Relaxed structures from a DFT study of B substituting for Si at the (114)[1-10] symmetric tilt grain boundary in C11b MoSi2

They can include metastable forms and reference structures, such as a clean host or a free molecule. Learned potentials proposed many of the starting structures, and made any amorphous part.

A periodic cell (BMo48Si95), relaxed in r2SCAN with the first 24 atoms held:
144
Lattice="6.792 -5.9819 0 6.792 5.9819 0 0 0 24.0344" pbc="T T T"
Si 7.597 -3.349 0.242
Si 5.333 2.633 0.242
Si 9.861 2.633 0.242
Mo 2.32 -0.952 0.492
Mo 6.848 -0.952 0.492
Mo 11.376 -0.952 0.492
Si 2.655 1.518 0.981
Si 7.183 1.518 0.981
Si 11.711 1.518 0.981
Si 4.716 -1.73 1.651
Si 9.244 -1.73 1.651
Si 6.98 4.252 1.651
Si 2.054 0.121 22.04
Si 6.582 0.121 22.04
Si 11.11 0.121 22.04
Si 6.552 -2.538 22.349
Si 4.288 3.444 22.349
Si 8.816 3.444 22.349
Mo 6.556 -5.119 22.925
Mo 4.292 0.863 22.925
Mo 8.82 0.863 22.925
Si 4.53 -1.563 23.307
Si 9.058 -1.563 23.307
Si 6.794 4.419 23.307
Mo 7.024 -5.207 2.067
Mo 4.761 0.775 2.066
Mo 9.288 0.775 2.068
Si 6.955 -2.641 2.562
Si 4.691 3.342 2.563
Si 9.219 3.342 2.562
Si 2.466 -0.053 3.014
Si 6.994 -0.054 3.014
Si 11.522 -0.054 3.013
Mo 4.714 -3.481 3.519
Mo 9.243 -3.479 3.521
Mo 6.979 2.501 3.519
Si 4.715 -0.91 4.058
Si 9.244 -0.91 4.06
Si 6.979 5.073 4.058
Si 6.972 -4.339 4.497
Si 4.709 1.643 4.497
Si 9.237 1.643 4.498
Mo 2.451 -1.778 4.998
Mo 6.98 -1.778 5.001
Mo 11.506 -1.778 5.001
Si 2.443 0.779 5.518
Si 6.971 0.779 5.515
Si 11.497 0.776 5.515
Si 4.706 -2.631 5.984
Si 9.234 -2.633 5.986
Si 6.972 3.35 5.981
Mo 0.178 -0.065 6.479
Mo 4.704 -0.063 6.48
Mo 9.229 -0.07 6.492
Si 6.967 -3.483 7.016
Si 4.7 2.508 7.018
Si 9.228 2.504 7.012
Si 2.435 -0.908 7.48
Si 6.959 -0.91 7.479
Si 11.492 -0.908 7.487
Mo 2.428 1.639 7.989
Mo 6.958 1.629 7.976
Mo 11.482 1.628 7.971
Si 4.693 -1.757 8.486
Si 9.224 -1.775 8.496
Si 6.955 4.224 8.482
Si 6.959 -5.205 8.923
Si 4.691 0.774 8.922
Si 9.219 0.761 8.933
Mo 6.929 -2.64 9.442
Mo 4.686 3.339 9.419
Mo 9.211 3.329 9.402
Si 11.437 -0.154 10.047
Si 2.437 -0.122 10.029
Si 6.927 -0.107 10.028
Si 4.687 -3.459 10.339
Si 9.284 -3.44 10.401
Si 6.999 2.535 10.353
Mo 4.717 -0.872 10.916
Mo 6.981 5.112 10.908
Mo 9.148 -0.932 10.97
Si 6.712 -4.446 11.294
Si 9.039 1.539 11.302
Si 4.518 1.558 11.309
B 7.874 -2.82 11.708
Si 3.759 -2.65 12.334
Si 6 3.344 12.313
Mo 6.753 0.94 12.51
Mo 11.264 0.935 12.5
Mo 2.187 0.965 12.503
Si 6.725 -1.575 12.884
Si 1.895 -1.47 12.916
Si 10.901 -1.544 12.975
Si 6.684 -4.242 13.645
Si 4.341 1.716 13.668
Si 8.89 1.743 13.678
Mo 4.385 -0.796 14.046
Mo 8.88 -0.724 14.11
Mo 6.591 5.205 14.068
Si 8.902 -3.307 14.497
Si 4.416 -3.348 14.581
Si 6.656 2.641 14.584
Si 2.123 0.047 14.991
Si 6.614 0.049 15.016
Si 11.156 0.05 15.024
Mo 6.64 -2.502 15.487
Mo 4.364 3.478 15.532
Mo 8.894 3.482 15.531
Si 6.632 -5.073 16.05
Si 4.357 0.905 16.052
Si 8.892 0.909 16.069
Si 4.369 -1.643 16.485
Si 8.893 -1.642 16.489
Si 6.624 4.338 16.499
Mo 2.089 1.776 16.989
Mo 6.612 1.776 17.007
Mo 11.151 1.781 17.004
Si 2.088 -0.78 17.509
Si 6.62 -0.781 17.511
Si 11.143 -0.781 17.515
Si 6.622 -3.354 17.973
Si 4.344 2.629 17.981
Si 8.877 2.633 17.981
Mo 4.346 0.059 18.479
Mo 8.872 0.061 18.49
Mo 13.4 0.063 18.481
Si 4.342 -2.51 19.013
Si 8.87 -2.511 19.01
Si 6.604 3.472 19.015
Si 2.077 0.903 19.475
Si 6.604 0.902 19.484
Si 11.132 0.903 19.484
Mo 2.075 -1.638 19.979
Mo 6.603 -1.64 19.975
Mo 11.13 -1.64 19.98
Si 6.6 -4.232 20.482
Si 4.335 1.749 20.483
Si 8.863 1.751 20.485
Si 4.327 -0.781 20.922
Si 8.855 -0.781 20.924
Si 6.591 5.202 20.922
Mo 4.34 -3.347 21.425
Mo 8.867 -3.348 21.422
Mo 6.603 2.634 21.426

A periodic cell (BMo48Si95), relaxed in r2SCAN with the first 24 atoms held:
144
Lattice="6.792 -5.9819 0 6.792 5.9819 0 0 0 24.0344" pbc="T T T"
Si 7.597 -3.349 0.242
Si 5.333 2.633 0.242
Si 9.861 2.633 0.242
Mo 2.32 -0.952 0.492
Mo 6.848 -0.952 0.492
Mo 11.376 -0.952 0.492
Si 2.655 1.518 0.981
Si 7.183 1.518 0.981
Si 11.711 1.518 0.981
Si 4.716 -1.73 1.651
Si 9.244 -1.73 1.651
Si 6.98 4.252 1.651
Si 2.054 0.121 22.04
Si 6.582 0.121 22.04
Si 11.11 0.121 22.04
Si 6.552 -2.538 22.349
Si 4.288 3.444 22.349
Si 8.816 3.444 22.349
Mo 6.556 -5.119 22.925
Mo 4.292 0.863 22.925
Mo 8.82 0.863 22.925
Si 4.53 -1.563 23.307
Si 9.058 -1.563 23.307
Si 6.794 4.419 23.307
Mo 7.046 -5.203 2.069
Mo 4.782 0.779 2.067
Mo 9.311 0.779 2.068
Si 6.973 -2.638 2.564
Si 4.709 3.345 2.565
Si 9.237 3.345 2.566
Si 2.491 -0.052 3.015
Si 7.019 -0.051 3.015
Si 11.548 -0.051 3.016
Mo 4.744 -3.478 3.52
Mo 9.271 -3.479 3.517
Mo 7.007 2.504 3.52
Si 4.751 -0.907 4.059
Si 9.278 -0.906 4.059
Si 7.015 5.079 4.068
Si 7.009 -4.336 4.502
Si 4.745 1.646 4.499
Si 9.273 1.647 4.501
Mo 2.492 -1.776 5.005
Mo 7.02 -1.775 5.003
Mo 11.547 -1.775 5.003
Si 2.487 0.778 5.516
Si 7.016 0.783 5.518
Si 11.546 0.782 5.523
Si 4.755 -2.627 5.992
Si 9.281 -2.629 5.984
Si 7.019 3.356 5.991
Mo 0.229 -0.059 6.493
Mo 4.757 -0.065 6.481
Mo 9.285 -0.063 6.483
Si 7.024 -3.489 7.017
Si 4.758 2.509 7.015
Si 9.286 2.511 7.026
Si 2.492 -0.905 7.494
Si 7.016 -0.909 7.483
Si 11.558 -0.903 7.487
Mo 2.493 1.634 7.973
Mo 7.021 1.639 7.976
Mo 11.548 1.639 7.99
Si 4.757 -1.775 8.503
Si 9.288 -1.754 8.478
Si 7.034 4.253 8.509
Si 4.765 0.763 8.918
Si 9.292 0.777 8.925
Si 7.018 -5.159 9.014
Mo 7.027 -2.641 9.44
Mo 4.755 3.343 9.424
Mo 9.273 3.343 9.444
Si 2.497 -0.131 10.044
Si 7.019 -0.119 10.022
Si 11.52 -0.13 10.027
Si 9.372 -3.484 10.31
Si 7.048 2.541 10.345
Si 4.946 -3.537 10.409
Mo 4.807 -0.889 10.904
Mo 9.28 -0.902 10.912
Mo 7.027 5.182 10.951
B 6.786 -4.519 11.305
Si 4.542 1.532 11.308
Si 9.052 1.522 11.295
Si 7.929 -2.763 11.94
Si 3.686 -2.66 12.175
Si 5.98 3.358 12.255
Mo 11.284 0.927 12.482
Mo 2.135 0.957 12.493
Mo 6.751 0.951 12.502
Si 1.871 -1.508 12.997
Si 10.889 -1.534 12.981
Si 6.419 -1.499 13.059
Si 6.613 -4.254 13.528
Si 4.284 1.733 13.662
Si 8.867 1.741 13.666
Mo 4.26 -0.781 14.062
Mo 8.794 -0.762 14.069
Mo 6.533 5.2 14.063
Si 4.356 -3.349 14.539
Si 8.833 -3.321 14.512
Si 6.603 2.639 14.567
Si 11.094 0.05 15.006
Si 2.028 0.062 15.008
Si 6.559 0.063 15.027
Mo 6.572 -2.499 15.505
Mo 4.309 3.475 15.516
Mo 8.843 3.476 15.52
Si 6.571 -5.063 16.03
Si 4.3 0.905 16.054
Si 8.842 0.902 16.056
Si 4.311 -1.645 16.489
Si 8.839 -1.646 16.483
Si 6.575 4.336 16.495
Mo 2.038 1.777 16.991
Mo 6.568 1.775 17.002
Mo 11.1 1.776 16.992
Si 2.045 -0.781 17.51
Si 6.574 -0.786 17.512
Si 11.101 -0.781 17.508
Si 6.575 -3.357 17.977
Si 4.307 2.628 17.979
Si 8.839 2.626 17.982
Mo 4.309 0.059 18.479
Mo 8.837 0.06 18.481
Mo 13.364 0.061 18.475
Si 4.311 -2.511 19.01
Si 8.838 -2.511 19.009
Si 6.574 3.471 19.013
Si 2.047 0.903 19.476
Si 6.575 0.901 19.481
Si 11.104 0.901 19.478
Mo 2.052 -1.64 19.976
Mo 6.58 -1.641 19.975
Mo 11.107 -1.641 19.975
Si 6.58 -4.233 20.482
Si 4.316 1.749 20.483
Si 8.845 1.749 20.484
Si 4.311 -0.782 20.922
Si 8.839 -0.782 20.922
Si 6.575 5.201 20.921
Mo 4.327 -3.348 21.424
Mo 8.854 -3.348 21.423
Mo 6.59 2.634 21.425

A periodic cell (BMo48Si95), relaxed in r2SCAN with the first 24 atoms held:
144
Lattice="6.792 -5.9819 0 6.792 5.9819 0 0 0 24.0344" pbc="T T T"
Si 7.597 -3.349 0.242
Si 5.333 2.633 0.242
Si 9.861 2.633 0.242
Mo 2.32 -0.952 0.492
Mo 6.848 -0.952 0.492
Mo 11.376 -0.952 0.492
Si 2.655 1.518 0.981
Si 7.183 1.518 0.981
Si 11.711 1.518 0.981
Si 4.716 -1.73 1.651
Si 9.244 -1.73 1.651
Si 6.98 4.252 1.651
Si 2.054 0.121 22.04
Si 6.582 0.121 22.04
Si 11.11 0.121 22.04
Si 6.552 -2.538 22.349
Si 4.288 3.444 22.349
Si 8.816 3.444 22.349
Mo 6.556 -5.119 22.925
Mo 4.292 0.863 22.925
Mo 8.82 0.863 22.925
Si 4.53 -1.563 23.307
Si 9.058 -1.563 23.307
Si 6.794 4.419 23.307
Mo 7.047 -5.198 2.068
Mo 4.782 0.783 2.067
Mo 9.31 0.783 2.067
Si 6.973 -2.631 2.564
Si 4.708 3.35 2.563
Si 9.237 3.352 2.563
Si 2.491 -0.043 3.017
Si 7.019 -0.046 3.013
Si 11.547 -0.045 3.013
Mo 4.744 -3.47 3.519
Mo 9.271 -3.47 3.522
Mo 7.006 2.512 3.518
Si 4.75 -0.896 4.059
Si 9.278 -0.897 4.056
Si 7.015 5.087 4.058
Si 7.01 -4.326 4.499
Si 4.744 1.656 4.498
Si 9.272 1.658 4.496
Mo 2.492 -1.762 5.002
Mo 7.02 -1.764 5.005
Mo 11.546 -1.764 5.002
Si 2.488 0.802 5.53
Si 7.016 0.793 5.511
Si 11.544 0.795 5.514
Si 4.755 -2.613 5.985
Si 9.281 -2.617 5.989
Si 7.018 3.367 5.981
Mo 0.23 -0.045 6.483
Mo 4.756 -0.045 6.485
Mo 9.283 -0.045 6.476
Si 7.026 -3.461 7.022
Si 4.754 2.523 7.015
Si 9.285 2.529 7.011
Si 2.496 -0.881 7.488
Si 7.02 -0.892 7.489
Si 11.548 -0.887 7.477
Mo 2.492 1.671 8.013
Mo 7.016 1.653 7.968
Mo 11.552 1.659 7.973
Si 4.763 -1.73 8.491
Si 9.286 -1.738 8.47
Si 7.017 4.249 8.478
Si 7.044 -5.185 8.93
Si 4.773 0.796 8.925
Si 9.285 0.794 8.913
Mo 4.722 3.364 9.43
Mo 9.27 3.365 9.416
Mo 7.034 -2.627 9.454
Si 2.469 -0.092 10.038
Si 7.012 -0.097 10.049
Si 11.55 -0.098 10.013
B 9.379 -3.132 10.115
Si 4.777 -3.423 10.336
Si 7.054 2.524 10.323
Mo 9.325 -0.858 10.878
Mo 4.784 -0.838 10.927
Mo 7.031 5.101 10.91
Si 4.215 1.632 11.207
Si 6.753 -4.466 11.296
Si 9.065 1.573 11.293
Si 8.274 -2.763 11.943
Si 5.874 3.286 12.162
Si 3.744 -2.629 12.271
Mo 6.722 0.935 12.508
Mo 11.265 0.946 12.5
Mo 2.134 0.896 12.585
Si 1.851 -1.565 13.006
Si 6.483 -1.56 12.981
Si 10.908 -1.516 13.016
Si 4.329 1.683 13.62
Si 6.616 -4.27 13.666
Si 8.847 1.716 13.661
Mo 4.294 -0.808 14.072
Mo 8.788 -0.792 14.055
Mo 6.518 5.173 14.059
Si 8.858 -3.36 14.532
Si 6.595 2.623 14.547
Si 4.35 -3.365 14.571
Si 2.049 0.033 15.015
Si 6.558 0.038 15.011
Si 11.091 0.036 15.019
Mo 6.582 -2.521 15.514
Mo 4.306 3.46 15.511
Mo 8.841 3.456 15.524
Si 6.578 -5.096 16.057
Si 4.305 0.892 16.05
Si 8.834 0.884 16.056
Si 4.318 -1.661 16.498
Si 8.843 -1.664 16.487
Si 6.573 4.316 16.492
Mo 2.043 1.758 17.006
Mo 6.57 1.76 17.001
Mo 11.099 1.76 17.002
Si 2.045 -0.797 17.515
Si 6.577 -0.796 17.512
Si 11.101 -0.799 17.512
Si 6.579 -3.369 17.983
Si 4.309 2.613 17.98
Si 8.838 2.612 17.986
Mo 4.311 0.047 18.481
Mo 8.838 0.048 18.481
Mo 13.364 0.047 18.481
Si 4.312 -2.521 19.015
Si 8.84 -2.522 19.012
Si 6.575 3.461 19.013
Si 2.049 0.893 19.481
Si 6.576 0.893 19.481
Si 11.104 0.891 19.483
Mo 2.052 -1.648 19.978
Mo 6.581 -1.648 19.977
Mo 11.108 -1.648 19.977
Si 6.581 -4.239 20.485
Si 4.317 1.743 20.485
Si 8.845 1.743 20.486
Si 4.312 -0.787 20.924
Si 8.839 -0.788 20.924
Si 6.575 5.194 20.924
Mo 4.327 -3.352 21.427
Mo 8.855 -3.352 21.426
Mo 6.591 2.63 21.426

A periodic cell (BMo48Si95), relaxed in r2SCAN with the first 24 atoms held:
144
Lattice="6.792 -5.9819 0 6.792 5.9819 0 0 0 24.0344" pbc="T T T"
Si 7.597 -3.349 0.242
Si 5.333 2.633 0.242
Si 9.861 2.633 0.242
Mo 2.32 -0.952 0.492
Mo 6.848 -0.952 0.492
Mo 11.376 -0.952 0.492
Si 2.655 1.518 0.981
Si 7.183 1.518 0.981
Si 11.711 1.518 0.981
Si 4.716 -1.73 1.651
Si 9.244 -1.73 1.651
Si 6.98 4.252 1.651
Si 2.054 0.121 22.04
Si 6.582 0.121 22.04
Si 11.11 0.121 22.04
Si 6.552 -2.538 22.349
Si 4.288 3.444 22.349
Si 8.816 3.444 22.349
Mo 6.556 -5.119 22.925
Mo 4.292 0.863 22.925
Mo 8.82 0.863 22.925
Si 4.53 -1.563 23.307
Si 9.058 -1.563 23.307
Si 6.794 4.419 23.307
Mo 7.021 -5.202 2.063
Mo 4.756 0.781 2.063
Mo 9.285 0.78 2.064
Si 6.951 -2.634 2.557
Si 4.687 3.349 2.56
Si 9.215 3.349 2.558
Si 2.461 -0.044 3.011
Si 6.989 -0.045 3.008
Si 11.517 -0.047 3.009
Mo 4.708 -3.471 3.515
Mo 9.236 -3.47 3.519
Mo 6.973 2.511 3.515
Si 4.707 -0.896 4.051
Si 9.236 -0.898 4.054
Si 6.971 5.085 4.053
Si 6.965 -4.328 4.49
Si 4.7 1.657 4.492
Si 9.23 1.656 4.491
Mo 2.443 -1.762 4.991
Mo 6.97 -1.763 4.991
Mo 11.497 -1.763 4.996
Si 2.431 0.799 5.515
Si 6.962 0.796 5.503
Si 11.489 0.791 5.506
Si 4.695 -2.614 5.971
Si 9.224 -2.612 5.98
Si 6.96 3.371 5.972
Mo 0.164 -0.045 6.475
Mo 4.693 -0.043 6.471
Mo 9.22 -0.048 6.481
Si 6.948 -3.459 6.994
Si 4.685 2.532 7.014
Si 9.217 2.528 6.998
Si 2.421 -0.883 7.469
Si 6.95 -0.893 7.456
Si 11.476 -0.89 7.481
Mo 2.404 1.666 7.98
Mo 6.946 1.665 7.953
Mo 11.475 1.65 7.962
Si 9.208 -1.752 8.496
Si 4.67 -1.737 8.46
Si 6.938 4.25 8.482
Si 6.944 -5.178 8.919
Si 4.659 0.81 8.907
Si 9.221 0.795 8.918
Mo 6.913 -2.6 9.426
Mo 4.66 3.362 9.421
Mo 9.205 3.359 9.387
Si 6.938 -0.032 9.925
Si 2.388 -0.087 10.009
Si 11.456 -0.115 10.035
Si 4.682 -3.458 10.33
Si 6.995 2.556 10.335
Si 9.192 -3.397 10.444
Mo 4.73 -0.843 10.877
Mo 6.966 5.131 10.919
Mo 9.123 -0.863 10.956
Si 6.773 -4.379 11.299
Si 4.48 1.581 11.302
Si 9.054 1.619 11.312
B 6.774 -1.352 11.565
Si 3.835 -2.614 12.347
Si 6.031 3.297 12.315
Mo 6.768 0.883 12.446
Mo 11.262 0.933 12.492
Mo 2.201 0.954 12.504
Si 8.021 -2.55 12.552
Si 1.916 -1.512 12.952
Si 10.97 -1.536 12.98
Si 6.603 -4.286 13.685
Si 4.381 1.673 13.674
Si 8.905 1.707 13.685
Mo 4.319 -0.804 14.084
Mo 8.945 -0.753 14.107
Mo 6.601 5.184 14.065
Si 8.955 -3.37 14.608
Si 4.437 -3.331 14.58
Si 6.664 2.588 14.587
Si 2.13 0.019 15.018
Si 6.612 -0.038 14.952
Si 11.159 0.029 15.039
Mo 4.38 3.45 15.542
Mo 8.886 3.455 15.532
Mo 6.648 -2.549 15.571
Si 6.639 -5.102 16.074
Si 4.378 0.87 16.063
Si 8.883 0.892 16.073
Si 4.373 -1.665 16.504
Si 8.897 -1.656 16.507
Si 6.634 4.311 16.505
Mo 2.1 1.748 17.017
Mo 6.619 1.744 17.003
Mo 11.148 1.756 17.011
Si 2.092 -0.8 17.518
Si 6.625 -0.798 17.506
Si 11.149 -0.801 17.521
Si 6.624 -3.361 17.978
Si 4.353 2.608 17.989
Si 8.881 2.612 17.986
Mo 4.349 0.042 18.494
Mo 8.878 0.047 18.499
Mo 13.404 0.043 18.492
Si 4.346 -2.525 19.018
Si 8.872 -2.526 19.021
Si 6.607 3.455 19.017
Si 2.08 0.888 19.489
Si 6.606 0.887 19.487
Si 11.135 0.891 19.488
Mo 2.076 -1.651 19.984
Mo 6.606 -1.652 19.986
Mo 11.134 -1.651 19.985
Si 6.601 -4.24 20.486
Si 4.338 1.74 20.487
Si 8.865 1.741 20.488
Si 4.329 -0.789 20.926
Si 8.855 -0.788 20.927
Si 6.592 5.193 20.927
Mo 4.341 -3.353 21.43
Mo 8.869 -3.354 21.431
Mo 6.605 2.629 21.429

A periodic cell (BMo48Si95), relaxed in r2SCAN with the first 24 atoms held:
144
Lattice="6.792 -5.9819 0 6.792 5.9819 0 0 0 24.0344" pbc="T T T"
Si 7.597 -3.349 0.242
Si 5.333 2.633 0.242
Si 9.861 2.633 0.242
Mo 2.32 -0.952 0.492
Mo 6.848 -0.952 0.492
Mo 11.376 -0.952 0.492
Si 2.655 1.518 0.981
Si 7.183 1.518 0.981
Si 11.711 1.518 0.981
Si 4.716 -1.73 1.651
Si 9.244 -1.73 1.651
Si 6.98 4.252 1.651
Si 2.054 0.121 22.04
Si 6.582 0.121 22.04
Si 11.11 0.121 22.04
Si 6.552 -2.538 22.349
Si 4.288 3.444 22.349
Si 8.816 3.444 22.349
Mo 6.556 -5.119 22.925
Mo 4.292 0.863 22.925
Mo 8.82 0.863 22.925
Si 4.53 -1.563 23.307
Si 9.058 -1.563 23.307
Si 6.794 4.419 23.307
Mo 7.051 -5.202 2.067
Mo 4.787 0.78 2.065
Mo 9.316 0.781 2.066
Si 6.977 -2.636 2.565
Si 4.713 3.347 2.564
Si 9.241 3.346 2.565
Si 2.496 -0.051 3.015
Si 7.024 -0.05 3.015
Si 11.553 -0.049 3.016
Mo 4.75 -3.476 3.519
Mo 9.278 -3.477 3.517
Mo 7.014 2.506 3.517
Si 4.759 -0.905 4.059
Si 9.286 -0.903 4.06
Si 7.023 5.081 4.064
Si 7.017 -4.333 4.503
Si 4.753 1.648 4.498
Si 9.281 1.648 4.5
Mo 2.502 -1.773 5.002
Mo 7.028 -1.773 5.001
Mo 11.557 -1.772 5
Si 2.498 0.783 5.515
Si 7.027 0.783 5.518
Si 11.557 0.784 5.523
Si 4.767 -2.627 5.99
Si 9.292 -2.626 5.984
Si 7.03 3.358 5.988
Mo 0.243 -0.056 6.488
Mo 4.769 -0.062 6.481
Mo 9.297 -0.057 6.482
Si 7.036 -3.473 7.027
Si 4.771 2.513 7.01
Si 9.302 2.509 7.021
Si 2.506 -0.903 7.487
Si 7.033 -0.909 7.493
Si 11.568 -0.897 7.49
Mo 2.508 1.638 7.967
Mo 7.036 1.64 7.974
Mo 11.566 1.641 7.992
Si 4.775 -1.759 8.496
Si 9.301 -1.752 8.482
Si 7.046 4.244 8.485
Si 4.779 0.779 8.914
Si 9.316 0.776 8.93
Si 7.037 -5.172 8.994
Mo 7.038 -2.626 9.437
Mo 9.295 3.343 9.441
Mo 4.766 3.35 9.412
Si 2.516 -0.114 10.019
Si 7.04 -0.124 10.034
Si 11.578 -0.131 10.069
Si 9.348 -3.468 10.331
Si 7.056 2.544 10.345
Si 4.878 -3.482 10.372
Mo 4.807 -0.867 10.919
Mo 9.333 -0.888 10.919
Mo 7.099 5.106 10.92
Si 9.04 1.525 11.295
Si 4.577 1.568 11.285
Si 6.755 -4.472 11.654
Si 8.238 -2.699 12.234
Si 3.648 -2.628 12.164
Si 6.019 3.38 12.271
Mo 2.337 0.903 12.455
Mo 6.733 0.962 12.521
Mo 11.224 0.972 12.569
Si 1.856 -1.505 13.038
Si 6.39 -1.539 12.987
Si 10.918 -1.523 13.005
Si 4.367 1.746 13.659
Si 8.867 1.723 13.677
B 6.179 -4.328 13.883
Mo 4.26 -0.786 14.059
Mo 8.772 -0.8 14.065
Mo 6.513 5.265 14.064
Si 8.83 -3.389 14.543
Si 4.347 -3.334 14.532
Si 6.605 2.649 14.578
Si 6.552 0.039 15.02
Si 11.057 0.038 15.047
Si 2.027 0.068 14.997
Mo 6.553 -2.535 15.492
Mo 4.301 3.474 15.518
Mo 8.828 3.484 15.524
Si 6.578 -5.042 15.987
Si 4.298 0.897 16.058
Si 8.82 0.9 16.062
Si 4.307 -1.659 16.494
Si 8.82 -1.659 16.487
Si 6.568 4.355 16.487
Mo 2.033 1.77 16.994
Mo 6.56 1.774 17.002
Mo 11.082 1.771 17.006
Si 2.037 -0.781 17.509
Si 6.566 -0.793 17.507
Si 11.095 -0.787 17.52
Si 6.564 -3.365 17.973
Si 4.303 2.623 17.983
Si 8.832 2.625 17.986
Mo 4.305 0.056 18.48
Mo 8.828 0.053 18.482
Mo 13.357 0.06 18.475
Si 4.306 -2.514 19.013
Si 8.831 -2.515 19.011
Si 6.57 3.47 19.012
Si 2.041 0.899 19.479
Si 6.571 0.898 19.483
Si 11.098 0.901 19.48
Mo 2.048 -1.641 19.977
Mo 6.575 -1.643 19.975
Mo 11.103 -1.643 19.977
Si 6.576 -4.234 20.482
Si 4.313 1.747 20.484
Si 8.841 1.747 20.485
Si 4.309 -0.784 20.923
Si 8.835 -0.784 20.924
Si 6.573 5.202 20.918
Mo 4.324 -3.349 21.426
Mo 8.852 -3.349 21.424
Mo 6.589 2.633 21.425

A periodic cell (BMo48Si95), relaxed in r2SCAN with the first 24 atoms held:
144
Lattice="6.792 -5.9819 0 6.792 5.9819 0 0 0 24.0344" pbc="T T T"
Si 7.597 -3.349 0.242
Si 5.333 2.633 0.242
Si 9.861 2.633 0.242
Mo 2.32 -0.952 0.492
Mo 6.848 -0.952 0.492
Mo 11.376 -0.952 0.492
Si 2.655 1.518 0.981
Si 7.183 1.518 0.981
Si 11.711 1.518 0.981
Si 4.716 -1.73 1.651
Si 9.244 -1.73 1.651
Si 6.98 4.252 1.651
Si 2.054 0.121 22.04
Si 6.582 0.121 22.04
Si 11.11 0.121 22.04
Si 6.552 -2.538 22.349
Si 4.288 3.444 22.349
Si 8.816 3.444 22.349
Mo 6.556 -5.119 22.925
Mo 4.292 0.863 22.925
Mo 8.82 0.863 22.925
Si 4.53 -1.563 23.307
Si 9.058 -1.563 23.307
Si 6.794 4.419 23.307
Mo 7.034 -5.209 2.064
Mo 4.77 0.774 2.064
Mo 9.299 0.773 2.064
Si 6.962 -2.644 2.56
Si 4.698 3.339 2.562
Si 9.227 3.338 2.561
Si 2.477 -0.057 3.013
Si 7.005 -0.058 3.011
Si 11.533 -0.059 3.012
Mo 4.727 -3.486 3.514
Mo 9.255 -3.486 3.516
Mo 6.992 2.496 3.515
Si 4.73 -0.915 4.056
Si 9.259 -0.916 4.058
Si 6.994 5.066 4.056
Si 6.989 -4.348 4.494
Si 4.725 1.636 4.496
Si 9.253 1.635 4.497
Mo 2.469 -1.787 4.996
Mo 6.997 -1.787 4.992
Mo 11.525 -1.787 4.998
Si 2.461 0.772 5.517
Si 6.992 0.768 5.512
Si 11.519 0.766 5.512
Si 4.728 -2.643 5.979
Si 9.256 -2.641 5.985
Si 6.992 3.339 5.982
Mo 0.199 -0.08 6.475
Mo 4.728 -0.075 6.475
Mo 9.257 -0.077 6.482
Si 6.989 -3.491 7.003
Si 4.724 2.493 7.017
Si 9.258 2.49 7.012
Si 2.462 -0.923 7.479
Si 6.991 -0.923 7.475
Si 11.515 -0.924 7.489
Mo 2.46 1.618 7.972
Mo 6.99 1.618 7.973
Mo 11.509 1.613 7.968
Si 4.723 -1.774 8.478
Si 9.248 -1.789 8.498
Si 6.981 4.206 8.483
Si 6.986 -5.229 8.913
Si 9.263 0.744 8.931
Si 4.723 0.765 8.918
Mo 6.974 -2.666 9.383
Mo 4.702 3.319 9.432
Mo 9.248 3.316 9.418
Si 7.001 -0.159 10.023
Si 2.458 -0.142 10.017
Si 11.495 -0.154 10.055
Si 4.781 -3.486 10.338
Si 7.032 2.511 10.337
Si 9.206 -3.446 10.421
Mo 4.772 -0.894 10.914
Mo 7.012 5.091 10.905
Mo 9.254 -0.926 10.973
Si 6.85 -4.412 11.29
Si 4.517 1.528 11.288
Si 9.046 1.52 11.305
Si 3.714 -2.657 12.243
Si 5.972 3.319 12.245
Mo 2.259 0.845 12.43
Mo 6.735 0.945 12.519
Mo 11.28 0.939 12.518
Si 8.493 -2.771 12.711
Si 6.482 -1.534 12.874
Si 1.868 -1.569 13.025
Si 10.967 -1.511 13.04
Si 6.653 -4.239 13.659
Si 8.871 1.74 13.682
Si 4.258 1.764 13.68
Mo 4.321 -0.782 14.048
Mo 8.852 -0.759 14.128
Mo 6.556 5.205 14.071
Si 4.391 -3.331 14.565
Si 6.614 2.637 14.577
B 8.877 -3.031 14.889
Si 2.079 0.112 14.982
Si 6.582 0.051 15.014
Si 11.131 0.074 15.04
Mo 6.628 -2.497 15.527
Mo 4.316 3.488 15.53
Mo 8.865 3.498 15.525
Si 6.614 -5.063 16.053
Si 4.332 0.916 16.053
Si 8.861 0.927 16.076
Si 4.344 -1.636 16.492
Si 8.867 -1.625 16.529
Si 6.598 4.349 16.5
Mo 2.068 1.8 16.966
Mo 6.588 1.785 17.007
Mo 11.124 1.787 17.006
Si 2.068 -0.765 17.503
Si 6.595 -0.774 17.514
Si 11.126 -0.774 17.522
Si 6.595 -3.342 17.979
Si 4.329 2.633 17.989
Si 8.858 2.64 17.989
Mo 4.324 0.07 18.479
Mo 8.855 0.072 18.494
Mo 13.387 0.072 18.482
Si 4.326 -2.503 19.015
Si 8.854 -2.507 19.016
Si 6.59 3.479 19.016
Si 2.062 0.91 19.477
Si 6.589 0.907 19.487
Si 11.12 0.909 19.486
Mo 2.063 -1.633 19.977
Mo 6.592 -1.635 19.978
Mo 11.119 -1.634 19.98
Si 6.591 -4.229 20.485
Si 4.325 1.752 20.485
Si 8.854 1.755 20.488
Si 4.319 -0.778 20.923
Si 8.847 -0.778 20.927
Si 6.584 5.204 20.924
Mo 4.334 -3.345 21.425
Mo 8.861 -3.346 21.423
Mo 6.596 2.637 21.426
